Relaxed point defects in S2TeSr3 (C2/m)

Each is one defect in a periodic cell, named by the atoms that it adds and removes. Nearby atoms may have rearranged, and its site needn't be the most stable one. Unless it was free, the lattice is the bulk crystal's, which may come from another functional.

Sr in place of one S atom (S15Sr25Te8, charge +1, atomic moments summing to 0.3 μB), loosely relaxed in r2SCAN+rVV10:
48
Lattice="-8.8949 2.2005 -7.2115 -2.5466 8.8019 7.2189 2.5466 8.8019 -7.2189" pbc="T T T"
S -3.862 11.026 -10.882
S -7.638 13.224 -10.761
S -7.631 8.784 -10.735
Sr -2.585 8.81 -9.332
Sr -6.388 6.584 -9.125
Sr -6.392 11.025 -9.117
Sr -6.366 15.395 -9.101
Sr 1.264 8.794 -7.891
Te -1.128 10.93 -7.3
S -8.841 6.71 -7.233
Te -5.039 8.804 -7.248
S -8.852 10.999 -7.195
Te -5.001 13.194 -7.193
S -8.814 15.266 -7.228
Sr -7.716 4.451 -5.385
Sr -7.691 8.818 -5.408
Sr -7.678 13.175 -5.412
Sr -7.758 17.567 -5.366
Sr -3.794 6.641 -5.243
Sr -3.781 10.95 -5.228
Sr -3.766 15.393 -5.179
Sr -0.113 8.78 -4.903
S -2.48 4.58 -3.668
S -6.412 6.601 -3.672
S -6.396 10.984 -3.671
S -2.486 13.038 -3.663
S -10.114 13.252 -3.661
S -6.405 15.395 -3.673
S -10.116 8.748 -3.631
S -2.557 8.801 -3.478
Sr -1.096 2.76 -2.087
Sr -5.089 4.431 -2.049
Sr -5.138 8.796 -1.985
Sr -8.871 11.015 -1.985
Sr -5.101 13.182 -2.049
Sr -1.086 14.809 -2.044
Sr -1.153 6.677 -1.74
Sr -1.158 10.915 -1.737
Te -3.706 15.473 -0.093
Te -3.809 6.59 0.028
Te -3.812 11.024 0.032
Te -7.587 13.205 0.015
Te -7.632 8.828 0.071
Sr -2.344 4.343 1.82
Sr -2.332 13.292 1.81
Sr -2.416 8.803 1.939
Sr -6.331 11.034 2.039
S -4.887 8.818 3.757

Sr in place of one S atom (S15Sr25Te8, charge -1, atomic moments summing to 0.3 μB), relaxed in r2SCAN+rVV10:
48
Lattice="-8.8949 2.2005 -7.2115 -2.5466 8.8019 7.2189 2.5466 8.8019 -7.2189" pbc="T T T"
S -7.554 8.722 -10.853
S -3.869 11.001 -10.843
Sr -2.534 8.793 -9.243
Sr -6.492 11.008 -9.161
Sr -6.477 15.414 -9.175
Sr -6.395 6.595 -9.132
S -8.806 6.706 -7.334
Te -5.071 4.39 -7.193
Te -5.057 8.798 -7.234
Te -1.238 11.011 -7.215
Te -5.116 13.242 -7.222
S -8.887 10.969 -7.016
S -8.892 15.435 -7.008
Sr 0.346 8.477 -5.604
Sr -7.785 4.404 -5.421
Sr -7.676 8.809 -5.391
Sr -7.649 17.583 -5.36
Sr -3.913 11.019 -5.275
Sr -7.687 13.228 -5.284
Sr -3.765 6.601 -5.199
Sr -3.739 15.402 -5.196
Sr -0.571 10.977 -4.118
S -6.413 6.608 -3.685
S -6.41 11.004 -3.66
S -2.481 8.837 -3.628
S -10.11 8.875 -3.634
S -10.152 13.201 -3.572
S -2.435 13.159 -3.642
S -6.356 15.401 -3.636
S -2.468 4.418 -3.534
Sr -5.118 8.83 -2.093
Sr -5.103 13.155 -2.06
Sr -5.128 4.419 -2.041
Sr -1.078 6.744 -1.888
Sr -8.946 10.994 -1.907
Sr -1.076 15.266 -1.884
Sr -1.116 2.208 -1.794
Sr -1.11 11.002 -1.211
Te -3.818 6.713 -0.12
S -11.34 10.899 -0.125
Te -3.816 15.297 -0.104
Te -7.593 8.777 0.003
Te -3.923 10.994 0.051
Sr -2.257 4.717 1.631
Sr -2.478 8.821 1.973
Sr -2.485 13.181 1.981
Sr -6.375 10.995 2.085
S -4.998 8.785 3.69

Sr in place of one S atom (S15Sr25Te8, charge -3, atomic moments summing to 0.3 μB), relaxed in r2SCAN+rVV10:
48
Lattice="-8.8949 2.2005 -7.2115 -2.5466 8.8019 7.2189 2.5466 8.8019 -7.2189" pbc="T T T"
S -3.864 10.986 -10.848
Sr -2.553 8.79 -9.251
Sr -6.429 6.582 -9.135
Sr -6.391 10.801 -8.994
Sr -6.406 15.582 -9.017
Te -1.242 11.004 -7.223
Te -5.108 13.199 -7.213
Te -5.018 8.713 -7.127
Sr -7.616 4.396 -5.518
Sr 0.066 8.604 -5.452
Sr -7.758 8.753 -5.394
Sr -7.76 13.211 -5.43
Sr -7.766 17.655 -5.358
Sr -3.736 11.016 -5.194
Sr -3.8 15.416 -5.188
Sr -3.748 6.569 -5.119
S -6.378 6.623 -3.665
S -6.443 10.997 -3.709
S -6.437 15.422 -3.684
S 1.267 6.533 -3.603
S -2.495 8.797 -3.554
S -10.16 8.872 -3.621
Sr 1.244 10.988 -3.612
S -2.488 13.218 -3.594
S -2.46 4.407 -3.51
Sr -5.143 8.84 -2.103
Sr -5.123 13.173 -2.135
Sr -5.167 4.388 -2.026
Sr -8.987 11.021 -1.93
Sr -1.125 15.35 -1.869
Sr -1.135 2.194 -1.795
Sr -1.135 6.65 -1.829
Sr -1.302 11.021 -1.676
S 0.024 4.433 -0.072
Te -3.88 6.691 -0.093
S -11.404 10.953 -0.087
Te -3.842 15.306 -0.092
Te -3.905 11.009 0.021
Te -7.549 13.195 -0.015
S -0.026 8.771 0.059
Te -7.603 8.892 0.08
S -0.043 13.253 0.085
Sr -2.494 4.605 1.771
Sr -2.469 8.822 1.916
Sr -2.461 13.184 1.933
Sr -6.329 11.03 2.132
S -1.273 11.002 3.604
S -5.01 8.783 3.683

Sr in place of one Te atom (S16Sr25Te7, charge +2), relaxed in r2SCAN+rVV10:
48
Lattice="-8.8949 2.2005 -7.2115 -2.5466 8.8019 7.2189 2.5466 8.8019 -7.2189" pbc="T T T"
S -7.585 8.787 -10.831
S -3.999 11.005 -10.771
Sr -2.598 8.776 -9.162
Sr -6.41 6.618 -9.09
Sr -6.462 11.002 -9.074
Sr -6.427 15.39 -9.123
Te -1.238 10.992 -7.258
S -8.85 6.59 -7.231
S -8.896 11.02 -7.185
S -8.856 15.409 -7.237
Te -5.064 8.782 -7.121
Te -5.066 13.229 -7.124
Sr -7.726 17.657 -5.459
Sr -7.747 4.349 -5.446
Sr -7.766 8.776 -5.442
Sr -7.776 13.232 -5.448
Sr 0.12 8.767 -5.344
Sr -3.688 6.523 -5.228
Sr -3.702 10.996 -5.167
Sr -3.68 15.484 -5.235
S -6.47 6.439 -3.769
S -6.47 15.574 -3.778
S -10.128 8.806 -3.616
S -2.409 8.766 -3.589
S 1.276 10.996 -3.623
S -10.095 13.209 -3.561
S -2.42 13.226 -3.596
S -2.441 4.395 -3.539
S -6.294 10.999 -3.509
Sr -5.144 13.537 -2.456
Sr -5.128 8.468 -2.424
Sr -5.139 4.42 -1.946
Sr -8.96 10.991 -1.928
Sr -1.11 2.202 -1.81
Sr -1.104 6.601 -1.839
Sr -1.119 11.005 -1.828
Sr -1.111 15.384 -1.843
Sr -4.896 11.039 -0.35
Te -3.77 6.739 -0.06
Te -3.783 15.232 -0.07
Te -7.417 8.905 -0.009
S -11.402 10.987 -0.039
Te -7.434 13.1 -0.001
Sr -2.423 4.409 1.868
Sr -2.393 8.85 1.952
Sr -2.358 13.169 1.954
Sr -6.536 10.994 2.512
S -4.991 8.801 3.69

Sr in place of one Te atom (S16Sr25Te7, charge +4), relaxed in r2SCAN+rVV10:
48
Lattice="-8.8949 2.2005 -7.2115 -2.5466 8.8019 7.2189 2.5466 8.8019 -7.2189" pbc="T T T"
S -7.57 8.844 -10.78
S -7.586 13.191 -10.841
S -4.007 11.003 -10.742
Sr -6.411 6.635 -9.069
Sr -2.612 8.797 -9.138
Sr -6.41 15.355 -9.105
Sr -6.441 11.013 -9.016
S -8.86 6.591 -7.23
Te -1.232 10.992 -7.246
Te -5.055 8.78 -7.072
Te -5.054 13.236 -7.07
Sr -7.76 4.322 -5.458
Sr -7.774 8.709 -5.455
Sr -7.782 13.292 -5.448
Sr -7.742 17.692 -5.44
Sr 0.121 8.779 -5.333
Sr -3.667 6.514 -5.22
Sr -3.671 15.492 -5.215
Sr -3.685 11.001 -5.143
S -6.493 6.366 -3.791
S -6.499 15.632 -3.782
S -2.405 4.362 -3.589
S -10.088 8.762 -3.57
S -10.126 13.214 -3.609
S -2.435 8.809 -3.496
S -2.431 13.188 -3.506
S -6.136 10.993 -3.287
Sr -5.155 8.333 -2.47
Sr -5.154 13.657 -2.473
Sr -5.155 4.401 -1.918
Sr -9.013 11 -1.894
Sr -0.995 10.999 -1.916
Sr -1.114 2.207 -1.807
Sr -1.099 6.617 -1.808
Sr -1.104 15.373 -1.821
Sr -5.125 10.986 -0.591
Te -3.77 15.184 -0.052
Te -3.767 6.817 -0.042
Te -7.416 8.902 0
S -11.412 10.979 -0.046
Te -7.403 13.093 0
S -0.041 13.17 -0.002
S -0.058 8.867 0.074
Sr -2.422 4.4 1.875
Sr -2.324 8.713 2.081
Sr -2.317 13.311 2.079
Sr -6.591 11.007 2.514
S -4.953 8.852 3.622

Sr in place of one Te atom (S16Sr25Te7, charge +3, atomic moments summing to 0.2 μB), relaxed in r2SCAN+rVV10:
48
Lattice="-8.8949 2.2005 -7.2115 -2.5466 8.8019 7.2189 2.5466 8.8019 -7.2189" pbc="T T T"
S -7.59 8.797 -10.833
S -3.981 11.002 -10.781
S -7.617 13.188 -10.826
Sr -2.603 8.808 -9.16
Sr -6.418 6.636 -9.096
Sr -6.445 11 -9.06
Sr -6.427 15.372 -9.124
S -8.852 6.584 -7.233
S -8.899 11.034 -7.161
Te -1.228 10.991 -7.248
S -8.881 15.402 -7.236
Te -5.061 8.782 -7.1
Te -5.056 13.23 -7.105
Sr -7.761 4.331 -5.453
Sr -7.778 8.731 -5.461
Sr -7.772 13.277 -5.459
Sr -7.743 17.673 -5.461
Sr 0.115 8.775 -5.33
Sr -3.671 6.523 -5.233
Sr -3.688 10.997 -5.162
Sr -3.667 15.484 -5.234
S -6.484 6.392 -3.791
S -6.484 15.617 -3.793
S -2.429 4.382 -3.561
S -10.115 8.805 -3.614
S -10.098 13.212 -3.586
S -2.433 8.795 -3.523
S -2.437 13.196 -3.533
S -6.154 10.999 -3.351
Sr -5.144 13.652 -2.454
Sr -5.138 8.349 -2.434
Sr -5.144 4.39 -1.941
Sr -8.994 10.996 -1.92
Sr -1.11 2.204 -1.811
Sr -1.095 6.599 -1.83
Sr -1.071 10.999 -1.828
Sr -1.105 15.391 -1.843
Sr -5.067 11.014 -0.582
Te -3.759 6.735 -0.051
Te -3.771 15.25 -0.065
Te -7.414 8.896 -0.011
S -11.404 10.987 -0.047
Te -7.42 13.108 -0.007
Sr -2.422 4.399 1.881
Sr -2.385 8.831 1.962
Sr -2.371 13.192 1.961
Sr -6.528 11 2.479
S -4.978 8.822 3.659

Sr in place of one Te atom (S16Sr25Te7, charge +1, atomic moments summing to 0.3 μB), loosely relaxed in r2SCAN+rVV10:
48
Lattice="-8.8949 2.2005 -7.2115 -2.5466 8.8019 7.2189 2.5466 8.8019 -7.2189" pbc="T T T"
S -7.569 8.776 -10.835
S -3.97 11 -10.781
Sr -2.581 8.771 -9.164
Sr -6.395 6.612 -9.095
Sr -6.468 11.017 -9.077
Sr -6.435 15.374 -9.114
S -8.842 6.593 -7.223
Te -1.244 10.996 -7.236
S -8.862 15.409 -7.233
Te -5.056 8.803 -7.116
Te -5.056 13.212 -7.122
Sr -7.719 17.633 -5.451
Sr -7.726 4.353 -5.438
Sr -7.774 8.803 -5.435
Sr -7.769 13.221 -5.447
Sr 0.126 8.75 -5.345
Sr -3.68 6.51 -5.228
Sr -3.676 15.483 -5.233
Sr -3.699 11.007 -5.085
S -6.462 6.473 -3.763
S -6.446 15.536 -3.765
S -2.369 8.695 -3.656
S -2.369 13.303 -3.651
S -10.128 8.809 -3.61
S -6.371 11.004 -3.557
S 1.273 10.999 -3.634
S -2.464 4.419 -3.469
S -10.091 13.215 -3.544
Sr -5.083 8.537 -2.438
Sr -5.088 13.466 -2.445
Sr -5.132 4.43 -1.947
Sr -8.972 10.994 -1.933
Sr -1.119 2.201 -1.807
Sr -1.094 6.604 -1.848
Sr -1.215 11.006 -1.846
Sr -1.104 15.387 -1.841
Sr -4.983 11.019 -0.359
Te -3.768 6.776 -0.076
Te -3.782 15.219 -0.077
S -0.007 8.815 0.012
Te -7.444 8.889 -0.016
S -11.392 10.99 -0.027
Te -7.45 13.106 -0.006
Sr -2.427 4.433 1.867
Sr -2.431 8.899 1.944
Sr -2.409 13.119 1.943
Sr -6.454 10.992 2.488
S -5.01 8.77 3.751

Te in place of one Sr atom (S32Sr47Te17, charge +2), relaxed in r2SCAN+rVV10:
96
Lattice="2.5466 13.2028 -7.2189 -11.4415 11.0023 0.0074 8.8949 11.0023 7.2115" pbc="T T T"
Sr 3.713 15.388 -5.398
Sr -7.724 22.007 -5.386
Sr 0.122 13.197 -5.282
Sr 0.096 17.603 -5.29
Sr -3.779 19.804 -5.163
Sr -3.772 24.202 -5.165
Sr -3.78 15.432 -5.109
S -6.423 15.382 -3.677
S 4.995 17.604 -3.664
S 1.28 6.609 -3.607
S 1.261 10.999 -3.625
S -2.447 13.2 -3.577
S 1.261 15.398 -3.624
S -2.438 17.59 -3.562
S -6.436 19.797 -3.649
S 1.284 19.785 -3.613
S -6.439 24.207 -3.647
S 1.283 24.195 -3.594
S -2.454 21.996 -3.545
S -2.458 26.404 -3.539
Sr 6.316 19.76 -2.075
Sr -5.115 13.198 -2.017
Sr -5.124 17.61 -2.019
Sr -5.122 22.006 -2.031
Sr -5.12 26.397 -2.025
Sr 2.466 8.805 -1.89
Sr 2.467 13.195 -1.89
Sr -8.972 15.406 -1.887
Sr 2.464 17.59 -1.884
Sr 2.424 21.981 -1.909
Sr 2.419 26.419 -1.906
Sr -1.149 6.602 -1.81
Sr -1.14 11.004 -1.788
Sr -1.148 15.395 -1.796
Sr -1.161 19.803 -1.808
Sr -1.169 24.203 -1.817
Sr -1.152 28.602 -1.817
Te 7.522 22.135 -0.163
Te 7.525 26.265 -0.165
Te 4.011 24.201 -0.1
S -0.034 4.377 0.012
Te -3.818 6.553 -0.018
Te -7.615 8.794 0.029
S 0.013 8.79 0.032
Te -3.817 10.986 -0.025
Te 3.823 10.999 0.038
Te -7.621 13.202 0.031
S 0.015 13.204 0.031
Te -3.816 15.404 -0.018
S 0.003 17.604 0.004
Te 7.629 17.638 -0.024
Te -3.823 19.813 0.003
Te 3.838 19.823 0.02
S 0.041 22.023 0.005
Te -3.825 24.2 0.01
S 11.417 24.203 -0.008
S 0.037 26.383 0.006
Te 3.834 28.582 0.02
S -0.029 30.822 0.013
Te 3.822 15.383 0.057
Te -7.624 17.615 0.061
Sr 1.129 6.55 1.787
Sr 1.158 10.997 1.823
Sr 1.129 15.439 1.788
Sr 1.165 19.796 1.814
Sr 1.155 24.208 1.824
Sr 1.164 28.615 1.816
Sr -2.466 8.795 1.906
Sr -2.465 13.191 1.907
Sr -2.458 17.603 1.909
Sr 9.005 19.792 1.919
Sr -2.403 22.005 1.877
Sr -2.452 26.412 1.904
Sr 5.13 17.601 2.041
Sr 5.121 8.821 2.077
Sr 5.121 13.175 2.076
Sr -6.313 15.392 2.051
Sr 5.12 21.972 2.102
S 2.476 22.023 3.528
S -1.258 15.395 3.61
S 2.454 17.593 3.55
S -1.271 19.815 3.609
S 6.461 19.813 3.65
S -1.255 24.2 3.602
S 2.537 8.953 3.708
S 2.542 13.038 3.707
S 6.439 15.394 3.672
S -5.005 17.608 3.679
S 6.305 11 3.796
Sr 3.765 15.435 5.145
Sr 3.776 19.792 5.182
Te 3.776 10.997 5.322
Sr -0.09 17.6 5.326
Sr -0.078 22.002 5.328
Sr 7.78 13.214 5.39
Sr -3.663 19.781 5.404
